Relaxed surfaces of AlSi2N3O (P21/m)

Miller indices refer to the conventional cell with roughly a = 7.7 Å, b = 3.0 Å, c = 7.7 Å, beta = 120.0°. A slab's termination, or an adsorbate's site, needn't be the most stable one. Unless it was free, the lattice is the bulk crystal's, which may come from another functional.

A (001) slab (8 Al, 24 N, 8 O and 16 Si atoms), relaxed in r2SCAN:
56
Lattice="2.9272 0 0 0 15.2639 0 0 0 26.895" pbc="T T F"
N 0.733 7.002 7.259
N 0.733 14.634 7.259
Si 2.197 6.469 7.955
Si 2.197 14.101 7.955
Al 0.733 0.945 8.423
Al 0.733 8.577 8.423
O 0.733 2.637 8.566
O 0.733 10.269 8.566
N 2.197 4.943 8.749
N 2.197 12.575 8.749
N 2.197 0.19 9.234
N 2.197 7.822 9.234
Si 0.733 4.098 9.272
Si 0.733 11.73 9.272
Si 2.197 7.499 10.893
Si 2.197 15.131 10.893
N 0.733 3.93 10.995
N 0.733 11.562 10.995
N 0.733 6.749 11.36
N 0.733 14.381 11.36
O 2.197 1.411 11.554
O 2.197 9.043 11.554
Al 0.733 2.391 11.959
Al 0.733 10.022 11.959
Si 0.733 5.19 12.169
Si 0.733 12.822 12.169
N 2.197 5.162 13.094
N 2.197 12.794 13.094
N 0.733 2.499 13.775
N 0.733 10.131 13.775
Si 2.197 2.47 14.699
Si 2.197 10.102 14.699
Al 2.197 5.27 14.909
Al 2.197 12.902 14.909
O 0.733 6.249 15.315
O 0.733 13.881 15.315
N 2.197 0.912 15.508
N 2.197 8.543 15.508
N 2.197 3.731 15.874
N 2.197 11.363 15.874
Si 0.733 0.162 15.975
Si 0.733 7.793 15.975
Si 2.197 3.563 17.596
N 0.733 7.471 17.635
Si 2.197 11.194 17.596
N 0.733 15.103 17.635
N 0.733 2.717 18.119
N 0.733 10.349 18.119
O 2.197 5.024 18.303
O 2.197 12.656 18.303
Al 2.197 6.716 18.445
Al 2.197 14.347 18.445
Si 0.733 1.192 18.914
Si 0.733 8.824 18.914
N 2.197 0.658 19.609
N 2.197 8.29 19.609
